Relaxed point defects in ZnTa2O6 (Pbcn)

Each is one defect in a periodic cell, named by the atoms that it adds and removes. Nearby atoms may have rearranged, and its site needn't be the most stable one. Unless it was free, the lattice is the bulk crystal's, which may come from another functional.

One interstitial P atom (O96PTa32Zn16, charge +1), loosely relaxed in r2SCAN:
145
Lattice="0 0 -10.118 9.4142 0 -5.059 0 -17.1189 0" pbc="T T T"
Ta 7.064 -1.028 -13.889
O 8.253 -13.495 -13.15
O 8.13 -10.73 -13.169
O 8.385 -7.934 -13.053
O 8.334 -2.228 -13.095
O 8.101 -16.559 -12.991
O 8.198 -4.959 -13.026
O 5.912 -12.151 -12.333
O 5.727 -9.149 -12.323
O 5.831 -3.6 -12.274
O 5.767 -14.934 -12.173
O 5.979 -6.336 -12.173
O 6.015 -0.631 -12.233
Ta 9.384 -13.148 -11.682
Ta 7.003 -16.234 -11.409
Ta 4.744 -13.356 -11.44
Zn 7.082 -10.278 -11.432
Ta 4.712 -7.58 -11.403
Ta 7.086 -4.786 -11.39
Zn 4.705 -1.868 -11.368
Ta 2.495 -16.213 -11.307
Zn 9.395 -1.731 -11.343
O 8.325 -14.816 -10.843
O 8.168 -12.003 -10.698
O 3.669 -14.916 -10.571
O 3.479 -12.126 -10.562
O 3.441 -6.342 -10.629
O 8.152 -6.327 -10.633
O 3.688 -9.138 -10.503
O 8.378 -9.102 -10.52
O 3.596 -3.606 -10.496
O 8.298 -3.58 -10.492
O 3.415 -0.655 -10.457
O 8.093 -0.567 -10.412
O 1.341 -16.561 -9.751
O 5.763 -13.458 -9.775
O 1.038 -7.948 -9.788
O 5.757 -7.928 -9.787
O 6.091 -16.443 -9.69
O 5.988 -10.745 -9.701
O 1.238 -4.967 -9.748
O 5.951 -4.968 -9.748
O 1.152 -13.495 -9.573
O 1.301 -10.738 -9.647
O 1.072 -2.204 -9.633
O 5.774 -2.214 -9.607
P 8.622 -14.231 -9.238
Ta 2.483 -12.255 -8.915
Ta 7.103 -12.31 -8.938
Ta 0.003 -9.507 -8.893
Ta 4.765 -9.497 -8.896
Ta 9.405 -9.466 -8.897
Zn 2.351 -6.811 -8.871
Zn 7.062 -6.77 -8.871
Ta 0.018 -3.771 -8.855
Zn 0.013 -15.456 -8.842
Zn 4.705 -15.344 -8.817
Ta 4.71 -3.802 -8.846
Ta 2.341 -0.991 -8.806
Ta 7.015 -0.983 -8.797
O 8.143 -10.719 -8.165
O 3.497 -10.736 -8.092
O 3.604 -2.249 -8.081
O 8.314 -2.232 -8.077
O 3.369 -16.521 -7.958
O 3.604 -13.512 -7.984
O 3.687 -7.941 -7.984
O 8.384 -7.922 -7.983
O 3.485 -4.984 -7.967
O 8.199 -4.966 -7.969
O 8.048 -16.712 -7.753
O 8.283 -13.263 -7.621
O 1.033 -9.124 -7.266
O 5.765 -9.132 -7.256
O 5.923 -12.128 -7.239
O 1.306 -11.994 -7.244
O 1.144 -3.584 -7.225
O 5.834 -3.599 -7.214
O 1.299 -0.592 -7.215
O 5.941 -0.604 -7.192
O 5.804 -14.901 -7.091
O 1.11 -14.802 -7.083
O 1.279 -6.323 -7.117
O 5.979 -6.333 -7.106
Ta 4.724 -13.312 -6.357
Zn 2.334 -10.274 -6.353
Zn 7.093 -10.311 -6.403
Ta 0 -7.576 -6.366
Ta 4.704 -7.581 -6.366
Ta 2.334 -16.109 -6.342
Ta 2.352 -4.79 -6.327
Ta 7.089 -4.789 -6.337
Zn 4.689 -1.825 -6.321
Ta 6.981 -16.175 -6.233
O 3.621 -14.921 -5.568
O 3.446 -6.341 -5.567
O 8.147 -6.345 -5.568
O 8.336 -14.945 -5.527
O 3.661 -9.153 -5.461
O 8.379 -9.151 -5.459
O 3.381 -12.253 -5.434
O 8.25 -12.081 -5.361
O 3.597 -3.594 -5.427
O 8.289 -3.594 -5.419
O 3.408 -0.62 -5.446
O 8.068 -0.645 -5.362
O 1.38 -16.552 -4.727
O 5.819 -13.526 -4.718
O 5.726 -7.959 -4.717
O 1.046 -7.929 -4.74
O 1.234 -4.96 -4.692
O 5.955 -5 -4.686
O 5.999 -16.549 -4.619
O 0.711 -13.434 -4.636
O 1.257 -10.75 -4.584
O 5.929 -10.745 -4.627
O 1.1 -2.207 -4.56
O 5.792 -2.247 -4.545
Ta 7.004 -12.239 -3.897
Zn 4.653 -15.321 -3.823
Ta 2.312 -12.265 -3.765
Ta 4.679 -9.463 -3.824
Zn 2.339 -6.779 -3.811
Zn 7.049 -6.807 -3.818
Ta 0.011 -3.753 -3.794
Ta 4.73 -3.827 -3.804
Ta 2.449 -1.011 -3.837
Zn 0.291 -16 -3.265
O 3.404 -10.784 -3.072
O 3.638 -2.246 -3.002
O 3.413 -16.549 -2.888
O 3.533 -13.531 -2.924
O 3.651 -7.953 -2.913
O 3.477 -4.985 -2.914
O 1.034 -9.137 -2.202
O 1.132 -3.58 -2.158
O 1.292 -0.542 -2.237
O 1.247 -12.185 -2.116
O 1.27 -6.33 -2.046
O 1.196 -14.901 -1.841
Zn 2.342 -10.252 -1.275
Ta 0.001 -7.587 -1.29
Ta 2.352 -4.789 -1.271
Zn 0.009 -1.715 -1.273
Ta 0.095 -13.382 -1.095

One interstitial P atom (O96PTa32Zn16, charge +3), loosely relaxed in r2SCAN:
145
Lattice="0 0 -10.118 9.4142 0 -5.059 0 -17.1189 0" pbc="T T T"
Ta 9.387 -3.753 -13.886
Zn 7.057 -6.877 -13.85
O 8.215 -10.887 -13.364
O 8.286 -13.569 -13.055
O 8.316 -2.218 -13.132
O 8.093 -16.537 -13.007
O 8.18 -4.986 -12.996
O 8.341 -8.038 -12.88
O 5.58 -9.029 -12.585
O 5.922 -12.228 -12.432
O 5.833 -3.616 -12.256
O 6.027 -0.611 -12.277
Zn 6.796 -10.512 -12.167
O 5.936 -6.367 -12.154
O 5.802 -14.918 -12.13
Ta 4.532 -7.577 -11.599
Ta 2.389 -16.203 -11.372
Ta 7.061 -16.192 -11.383
Ta 4.747 -13.395 -11.365
Ta 9.388 -13.379 -11.383
Ta 7.044 -4.824 -11.367
Zn 4.717 -1.743 -11.364
Zn 9.399 -1.735 -11.379
Zn 2.485 -10.44 -11.345
O 3.651 -14.897 -10.598
O 8.326 -14.914 -10.62
O 3.439 -6.358 -10.626
O 8.15 -6.386 -10.583
O 3.502 -12.123 -10.484
O 8.225 -12.145 -10.459
O 3.795 -9.157 -10.489
O 3.591 -3.597 -10.477
O 8.266 -3.628 -10.47
O 3.402 -0.606 -10.46
O 8.089 -0.61 -10.463
P 6.844 -9.457 -10.322
O 8.318 -9.081 -10.093
O 6.008 -8.154 -9.939
O 1.332 -16.533 -9.76
O 1.129 -13.569 -9.753
O 5.888 -13.332 -9.786
O 6.029 -16.52 -9.747
O 1.224 -4.955 -9.729
O 5.93 -5.004 -9.723
O 1.332 -10.758 -9.595
O 1.046 -7.921 -9.637
O 1.077 -2.22 -9.62
O 5.789 -2.224 -9.613
O 6.151 -10.5 -9.327
Zn 0.004 -15.431 -8.85
Zn 9.391 -15.437 -8.87
Ta 2.319 -12.394 -8.87
Zn 2.328 -6.604 -8.872
Ta 4.719 -3.759 -8.852
Ta 9.39 -3.726 -8.854
Zn 4.682 -15.453 -8.839
Ta 7.201 -12.347 -8.78
Ta 0.058 -9.516 -8.842
Zn 7.25 -6.677 -8.762
Ta 2.341 -0.984 -8.834
Ta 7.049 -0.96 -8.835
Ta 4.457 -9.438 -8.668
O 3.612 -2.228 -8.07
O 8.32 -2.212 -8.068
O 8.337 -13.616 -7.998
O 3.588 -13.54 -8.009
O 3.41 -10.797 -7.999
O 8.271 -10.789 -7.985
O 3.653 -7.846 -8.017
O 3.457 -4.954 -7.95
O 3.368 -16.543 -7.938
O 8.086 -16.54 -7.936
O 8.206 -4.962 -7.915
O 8.46 -7.954 -7.807
O 1.224 -12.175 -7.233
O 5.955 -12.167 -7.24
O 5.708 -9.062 -7.228
O 1.1 -3.564 -7.199
O 5.825 -3.573 -7.202
O 1.306 -0.611 -7.222
O 6.011 -0.602 -7.218
O 1.074 -14.917 -7.108
O 5.783 -14.92 -7.144
O 0.964 -9.207 -7.111
O 1.253 -6.313 -7.084
O 6.012 -6.312 -7.143
Ta 4.695 -13.368 -6.388
Ta 2.335 -16.16 -6.323
Ta 7.042 -16.16 -6.32
Zn 2.259 -10.414 -6.263
Zn 7.072 -10.202 -6.33
Ta 0.09 -7.543 -6.313
Ta 4.731 -7.456 -6.307
Ta 2.372 -4.679 -6.3
Ta 7.046 -4.717 -6.281
Zn 4.692 -1.735 -6.315
Ta 9.408 -7.488 -6.188
O 3.603 -14.895 -5.587
O 8.335 -14.925 -5.555
O 8.198 -12.216 -5.551
O 3.606 -9.095 -5.564
O 3.415 -6.277 -5.572
O 8.113 -6.305 -5.453
O 3.498 -12.142 -5.445
O 8.392 -9.107 -5.36
O 8.286 -3.559 -5.417
O 3.579 -3.531 -5.415
O 3.382 -0.595 -5.415
O 8.082 -0.601 -5.422
O 5.821 -13.63 -4.76
O 5.702 -7.918 -4.753
O 1.32 -16.528 -4.688
O 6.018 -16.521 -4.693
O 1.141 -13.533 -4.717
O 1.221 -4.963 -4.678
O 5.89 -4.962 -4.703
O 5.962 -10.803 -4.646
O 1.021 -7.995 -4.647
O 1.08 -2.215 -4.561
O 5.79 -2.218 -4.553
O 1.289 -10.774 -4.509
Ta 7.113 -12.49 -3.973
Ta 4.603 -9.592 -4.01
Zn 4.687 -15.371 -3.818
Ta 2.386 -12.415 -3.806
Zn 2.241 -6.638 -3.831
Ta 4.717 -3.738 -3.754
Ta 2.364 -0.961 -3.795
Ta 7.056 -0.958 -3.798
Ta 0.222 -9.528 -3.534
O 3.444 -10.778 -3.052
O 3.512 -7.892 -3.01
O 3.623 -2.211 -3
O 3.408 -16.532 -2.891
O 3.6 -13.559 -2.911
O 3.46 -4.959 -2.896
O 1.267 -12.184 -2.163
O 1.337 -0.602 -2.159
O 1.117 -14.946 -2.051
O 1.117 -3.558 -2.147
O 1.161 -9.146 -1.968
O 1.251 -6.305 -1.983
Ta 0.07 -13.437 -1.3
Ta 2.332 -4.719 -1.271
Zn 0.006 -1.722 -1.25

One interstitial P atom (O96PTa32Zn16, charge +5), loosely relaxed in r2SCAN:
145
Lattice="0 0 -10.118 9.4142 0 -5.059 0 -17.1189 0" pbc="T T T"
O 8.172 -10.822 -13.191
O 8.138 -16.5 -13.065
O 8.321 -2.222 -13.122
O 8.369 -7.981 -13.026
O 8.181 -4.98 -13.02
O 8.266 -13.589 -12.95
O 5.964 -12.213 -12.255
O 5.732 -9.151 -12.282
O 5.834 -3.576 -12.285
O 6.042 -0.609 -12.262
O 5.976 -6.324 -12.158
O 5.804 -14.943 -12.148
Ta 7.097 -16.233 -11.552
Ta 4.681 -13.414 -11.487
Zn 7.115 -10.243 -11.489
Ta 4.711 -7.563 -11.401
Ta 9.387 -7.57 -11.422
Ta 7.056 -4.771 -11.376
Zn 4.671 -1.852 -11.383
Zn 9.41 -1.801 -11.35
O 3.612 -14.934 -10.671
O 3.443 -6.333 -10.614
O 8.142 -6.335 -10.613
O 8.201 -12.126 -10.479
O 3.658 -9.119 -10.471
O 8.371 -9.144 -10.48
O 3.586 -3.584 -10.489
O 8.293 -3.56 -10.49
O 3.399 -0.626 -10.463
O 8.035 -0.56 -10.486
O 3.57 -12.242 -10.44
O 8.093 -14.924 -10.286
O 1.042 -7.968 -9.761
O 5.739 -7.943 -9.755
O 1.326 -16.54 -9.735
O 1.106 -13.518 -9.723
O 1.298 -10.784 -9.673
O 5.91 -10.749 -9.694
O 1.234 -5 -9.742
O 5.943 -4.931 -9.744
O 6.123 -16.147 -9.58
O 6.067 -13.7 -9.569
O 1.056 -2.239 -9.634
O 5.787 -2.14 -9.626
Zn 4.338 -15.302 -8.89
P 7.06 -14.896 -8.854
Ta 2.422 -12.247 -8.865
Ta 7.062 -11.986 -8.855
Ta 0.019 -9.518 -8.877
Zn 2.344 -6.794 -8.862
Zn 7.06 -6.787 -8.855
Ta 0.011 -3.833 -8.854
Ta 7.061 -1.013 -8.854
Zn 0.1 -15.323 -8.829
Ta 4.664 -9.393 -8.838
Ta 4.68 -3.799 -8.834
Ta 2.316 -1.028 -8.846
O 7.999 -16.147 -8.13
O 8.055 -13.701 -8.139
O 3.441 -10.767 -8.076
O 3.622 -2.23 -8.082
O 8.334 -2.14 -8.083
O 3.579 -13.559 -7.975
O 8.211 -10.75 -8.016
O 8.382 -7.942 -7.955
O 3.481 -4.992 -7.965
O 8.178 -4.932 -7.965
O 3.359 -16.594 -7.941
O 3.652 -7.95 -7.923
O 6.03 -14.924 -7.424
O 1.231 -12.157 -7.209
O 5.92 -12.125 -7.231
O 1.017 -9.162 -7.239
O 5.749 -9.144 -7.229
O 1.128 -3.6 -7.227
O 5.828 -3.56 -7.219
O 1.3 -0.634 -7.215
O 6.087 -0.561 -7.223
O 1.264 -6.343 -7.102
O 5.979 -6.335 -7.096
O 0.975 -14.962 -6.966
Zn 4.711 -1.8 -6.359
Ta 2.354 -16.222 -6.325
Ta 0.028 -13.284 -6.333
Ta 4.678 -13.283 -6.317
Zn 2.353 -10.226 -6.325
Ta 4.734 -7.57 -6.287
Ta 9.409 -7.563 -6.308
Ta 2.354 -4.796 -6.325
Ta 7.065 -4.771 -6.333
Ta 7.025 -16.234 -6.157
Zn 7.006 -10.244 -6.222
O 3.732 -14.962 -5.684
O 8.318 -14.943 -5.562
O 8.145 -6.324 -5.551
O 8.157 -12.213 -5.453
O 3.442 -6.343 -5.547
O 3.476 -12.156 -5.441
O 3.689 -9.162 -5.411
O 8.389 -9.151 -5.427
O 3.579 -3.6 -5.422
O 8.287 -3.577 -5.424
O 3.407 -0.634 -5.434
O 8.08 -0.61 -5.447
O 5.855 -13.588 -4.759
O 1.349 -16.594 -4.709
O 1.128 -13.559 -4.675
O 1.054 -7.95 -4.727
O 5.752 -7.981 -4.683
O 1.226 -4.992 -4.684
O 5.94 -4.98 -4.689
O 5.983 -16.5 -4.644
O 1.266 -10.767 -4.574
O 1.084 -2.23 -4.568
O 5.8 -2.221 -4.586
O 5.949 -10.822 -4.518
Zn 0.368 -15.303 -3.76
Zn 4.607 -15.323 -3.821
Ta 7.061 -12.355 -3.795
Ta 2.283 -12.246 -3.785
Ta 4.688 -9.519 -3.773
Ta 0.042 -9.394 -3.812
Zn 2.362 -6.794 -3.788
Zn 7.06 -6.797 -3.796
Ta 0.026 -3.799 -3.816
Ta 4.696 -3.833 -3.796
Ta 7.061 -1.085 -3.795
Ta 2.39 -1.028 -3.804
O 3.409 -10.784 -2.977
O 3.651 -2.239 -3.016
O 3.382 -16.541 -2.915
O 3.601 -13.517 -2.927
O 3.665 -7.968 -2.889
O 3.473 -4.999 -2.907
O 1.137 -12.242 -2.21
O 1.048 -9.118 -2.18
O 1.12 -3.585 -2.161
O 1.308 -0.626 -2.186
O 1.096 -14.934 -1.978
O 1.264 -6.333 -2.036
Ta 2.354 -16.263 -1.266
Zn 2.353 -10.201 -1.266
Ta 2.353 -4.792 -1.266
Zn 0.037 -1.852 -1.266
Ta 0.026 -13.415 -1.164

One interstitial P atom (O96PTa32Zn16, atomic moments summing to 0.7 μB), loosely relaxed in r2SCAN:
145
Lattice="0 0 -10.118 9.4142 0 -5.059 0 -17.1189 0" pbc="T T T"
Zn 9.383 -15.393 -13.853
O 8.118 -10.722 -13.162
O 8.332 -13.473 -13.089
O 8.315 -2.242 -13.097
O 8.037 -16.594 -13.01
O 8.383 -7.939 -13.022
O 8.181 -4.974 -13.025
O 5.904 -12.182 -12.319
O 5.741 -9.148 -12.299
O 5.814 -3.616 -12.28
O 5.929 -0.703 -12.29
O 5.682 -14.967 -12.177
O 5.973 -6.347 -12.154
Ta 6.855 -16.328 -11.467
Ta 4.688 -13.338 -11.414
Ta 9.409 -13.215 -11.408
Zn 2.357 -10.306 -11.38
Zn 7.087 -10.259 -11.408
Ta 4.695 -7.599 -11.394
Ta 9.413 -7.591 -11.395
Ta 7.06 -4.803 -11.381
Zn 4.637 -1.908 -11.353
Ta 2.427 -16.212 -11.309
Zn 9.37 -1.724 -11.338
O 8.145 -14.864 -10.957
O 8.156 -11.939 -10.658
O 3.614 -14.919 -10.576
O 3.432 -6.345 -10.618
O 8.145 -6.331 -10.618
O 3.411 -12.136 -10.544
O 3.671 -9.141 -10.485
O 8.377 -9.096 -10.479
O 3.579 -3.611 -10.496
O 8.285 -3.59 -10.497
O 3.381 -0.65 -10.456
O 8.034 -0.581 -10.435
O 5.67 -13.409 -9.768
O 1.034 -7.948 -9.758
O 5.741 -7.94 -9.766
O 1.299 -16.554 -9.734
O 6.023 -16.475 -9.697
O 5.963 -10.738 -9.678
O 1.224 -4.973 -9.747
O 5.932 -4.966 -9.745
O 1.14 -13.526 -9.623
O 1.276 -10.75 -9.625
O 1.055 -2.213 -9.625
O 5.758 -2.223 -9.605
P 8.17 -14.435 -9.322
Ta 2.403 -12.297 -8.856
Ta 7.075 -12.294 -8.927
Ta 0.001 -9.515 -8.866
Ta 4.732 -9.506 -8.869
Zn 2.357 -6.815 -8.856
Zn 7.06 -6.81 -8.862
Ta 9.406 -3.768 -8.861
Zn 4.673 -15.317 -8.811
Ta 0.004 -3.786 -8.848
Ta 4.694 -3.799 -8.836
Ta 2.311 -0.984 -8.807
Ta 7.004 -0.99 -8.789
O 3.46 -10.748 -8.088
O 8.147 -10.733 -8.139
O 8.288 -2.26 -8.083
O 3.588 -2.246 -8.081
O 3.353 -16.523 -7.951
O 3.589 -13.52 -7.954
O 3.678 -7.949 -7.957
O 8.387 -7.933 -7.957
O 3.468 -4.991 -7.969
O 8.188 -4.981 -7.968
O 8.08 -16.741 -7.752
O 8.239 -13.303 -7.657
O 5.917 -12.12 -7.253
O 1.243 -12.066 -7.223
O 1.029 -9.143 -7.233
O 5.757 -9.148 -7.238
O 1.128 -3.601 -7.224
O 5.821 -3.614 -7.213
O 1.294 -0.611 -7.198
O 5.935 -0.61 -7.198
O 1.056 -14.886 -7.077
O 5.818 -14.909 -7.106
O 1.272 -6.339 -7.105
O 5.98 -6.348 -7.101
Zn 7.079 -10.335 -6.357
Ta 2.331 -16.11 -6.334
Ta 4.732 -13.289 -6.321
Zn 2.351 -10.298 -6.33
Ta 4.708 -7.6 -6.334
Ta 9.412 -7.605 -6.325
Ta 2.34 -4.804 -6.322
Ta 7.077 -4.807 -6.337
Zn 4.666 -1.809 -6.319
Ta 6.993 -16.161 -6.248
O 3.63 -14.904 -5.577
O 3.444 -6.343 -5.56
O 8.148 -6.347 -5.559
O 8.326 -14.945 -5.521
O 3.526 -12.111 -5.433
O 8.24 -12.084 -5.378
O 8.379 -9.152 -5.437
O 3.675 -9.147 -5.434
O 3.58 -3.603 -5.432
O 8.277 -3.605 -5.418
O 8.063 -0.679 -5.389
O 3.392 -0.618 -5.428
O 1.209 -13.403 -4.799
O 1.356 -16.563 -4.719
O 5.86 -13.53 -4.717
O 5.744 -7.951 -4.704
O 1.045 -7.926 -4.71
O 1.222 -4.968 -4.692
O 5.941 -5.009 -4.687
O 5.991 -16.563 -4.648
O 5.972 -10.757 -4.595
O 1.285 -10.719 -4.566
O 5.771 -2.267 -4.57
O 1.073 -2.211 -4.558
Zn 4.634 -15.347 -3.828
Ta 2.359 -12.289 -3.779
Ta 7.079 -12.31 -3.815
Ta 0.009 -9.488 -3.808
Ta 4.724 -9.514 -3.815
Zn 2.36 -6.807 -3.797
Zn 7.057 -6.809 -3.799
Ta 4.714 -3.833 -3.809
Ta 7.066 -1.051 -3.818
Ta 2.414 -1.011 -3.817
Zn 0.252 -15.852 -3.368
O 3.449 -10.748 -3.028
O 3.611 -2.264 -3.012
O 3.377 -16.55 -2.882
O 3.545 -13.548 -2.94
O 3.673 -7.951 -2.903
O 3.462 -4.995 -2.914
O 1.038 -9.15 -2.169
O 1.114 -3.593 -2.158
O 1.285 -0.571 -2.217
O 1.246 -12.165 -2.137
O 1.265 -6.344 -2.034
O 1.148 -14.907 -1.896
Ta 2.337 -4.806 -1.273
Zn 0.003 -1.75 -1.291
Ta 0.068 -13.348 -1.148

One interstitial P atom (O96PTa32Zn16, charge +2, atomic moments summing to 0.8 μB), loosely relaxed in r2SCAN:
145
Lattice="0 0 -10.118 9.4142 0 -5.059 0 -17.1189 0" pbc="T T T"
Zn 9.389 -15.454 -13.945
Ta 7.084 -1 -13.895
O 8.225 -13.539 -13.15
O 8.174 -10.793 -13.21
O 8.345 -2.205 -13.088
O 8.381 -7.95 -13.034
O 8.202 -4.956 -13.015
O 8.103 -16.523 -12.938
O 5.927 -12.135 -12.35
O 5.738 -9.126 -12.315
O 5.85 -3.597 -12.252
O 5.988 -6.315 -12.172
O 6.021 -0.616 -12.208
O 5.801 -14.915 -12.136
Ta 9.352 -13.126 -11.687
Ta 4.75 -13.342 -11.455
Zn 7.11 -10.251 -11.497
Ta 6.974 -16.261 -11.375
Ta 4.72 -7.545 -11.411
Ta 7.105 -4.777 -11.364
Ta 2.506 -16.201 -11.289
Zn 4.711 -1.872 -11.347
Zn 9.393 -1.708 -11.319
O 3.682 -14.898 -10.568
O 3.478 -12.131 -10.576
O 8.156 -12.059 -10.618
O 3.447 -6.328 -10.62
O 8.162 -6.328 -10.622
O 8.252 -14.691 -10.525
O 3.663 -9.094 -10.503
O 8.377 -9.124 -10.511
O 3.595 -3.609 -10.483
O 8.313 -3.556 -10.483
O 3.424 -0.647 -10.451
O 8.104 -0.531 -10.376
O 1.337 -16.555 -9.752
O 5.813 -13.447 -9.797
O 1.04 -7.939 -9.782
O 5.742 -7.897 -9.778
O 6.01 -16.507 -9.702
O 1.095 -13.461 -9.662
O 1.289 -10.726 -9.686
O 5.93 -10.659 -9.733
O 1.239 -4.964 -9.735
O 5.963 -4.972 -9.736
O 1.082 -2.209 -9.619
O 5.776 -2.237 -9.612
P 9.11 -14.467 -9.209
Ta 6.931 -12.114 -8.957
Ta 2.458 -12.233 -8.945
Ta 0.017 -9.493 -8.888
Ta 9.412 -9.48 -8.89
Ta 4.678 -9.39 -8.87
Zn 2.326 -6.754 -8.868
Zn 7.069 -6.763 -8.858
Zn 4.693 -15.336 -8.822
Ta 0.025 -3.768 -8.832
Ta 4.702 -3.821 -8.842
Ta 2.356 -0.995 -8.807
Ta 6.986 -1.001 -8.782
O 8.317 -13.532 -8.199
O 3.472 -10.732 -8.122
O 8.129 -10.734 -8.12
O 3.611 -2.258 -8.083
O 8.331 -2.198 -8.067
O 3.359 -16.517 -7.963
O 3.557 -13.504 -8.014
O 3.661 -7.906 -7.96
O 8.377 -7.934 -7.973
O 8.204 -4.945 -7.963
O 3.482 -4.988 -7.948
O 7.945 -16.624 -7.815
O 5.934 -12.172 -7.283
O 1.272 -12.007 -7.271
O 1.041 -9.133 -7.256
O 5.742 -9.121 -7.249
O 1.151 -3.584 -7.209
O 5.836 -3.593 -7.206
O 1.302 -0.609 -7.223
O 5.936 -0.641 -7.168
O 5.747 -14.917 -7.101
O 1.003 -14.839 -7.074
O 1.278 -6.321 -7.091
O 5.984 -6.322 -7.093
Ta 2.299 -16.113 -6.367
Ta 4.656 -13.322 -6.363
Zn 7.084 -10.263 -6.375
Ta 0.007 -7.58 -6.354
Zn 2.346 -10.285 -6.336
Ta 4.72 -7.557 -6.331
Ta 9.412 -7.579 -6.346
Ta 2.356 -4.781 -6.3
Ta 7.107 -4.772 -6.337
Zn 4.706 -1.886 -6.311
Ta 6.917 -16.165 -6.244
O 3.56 -14.892 -5.575
O 8.285 -14.924 -5.61
O 8.156 -6.331 -5.564
O 3.403 -12.18 -5.463
O 8.135 -12.163 -5.527
O 3.45 -6.331 -5.543
O 3.464 -0.629 -5.459
O 3.667 -9.138 -5.444
O 8.382 -9.136 -5.444
O 3.612 -3.589 -5.405
O 8.302 -3.576 -5.413
O 8.076 -0.612 -5.366
O 1.407 -16.635 -4.77
O 0.854 -13.507 -4.728
O 5.778 -13.534 -4.715
O 1.039 -7.946 -4.724
O 5.744 -7.943 -4.708
O 1.239 -4.956 -4.673
O 5.974 -4.995 -4.68
O 5.99 -16.53 -4.589
O 1.246 -10.763 -4.588
O 5.944 -10.74 -4.624
O 1.133 -2.213 -4.549
O 5.825 -2.245 -4.511
Ta 6.98 -12.267 -3.927
Ta 2.521 -1.03 -3.862
Zn 4.631 -15.302 -3.82
Ta 2.371 -12.231 -3.77
Ta 4.69 -9.451 -3.813
Zn 2.332 -6.785 -3.806
Zn 7.073 -6.776 -3.804
Ta 4.759 -3.841 -3.777
Ta 0.029 -3.731 -3.784
Zn 0.341 -16.308 -3.146
O 3.428 -10.746 -3.017
O 3.679 -2.252 -2.981
O 3.404 -16.548 -2.89
O 3.559 -13.545 -2.931
O 3.664 -7.937 -2.915
O 3.486 -4.979 -2.898
O 1.147 -12.22 -2.198
O 1.026 -9.136 -2.203
O 1.326 -0.606 -2.211
O 1.134 -3.575 -2.142
O 1.273 -6.33 -2.043
O 1.195 -14.915 -1.813
Zn 2.349 -10.216 -1.282
Ta 2.352 -4.79 -1.267
Zn 0.015 -1.758 -1.23
Ta 0.069 -13.383 -1.146
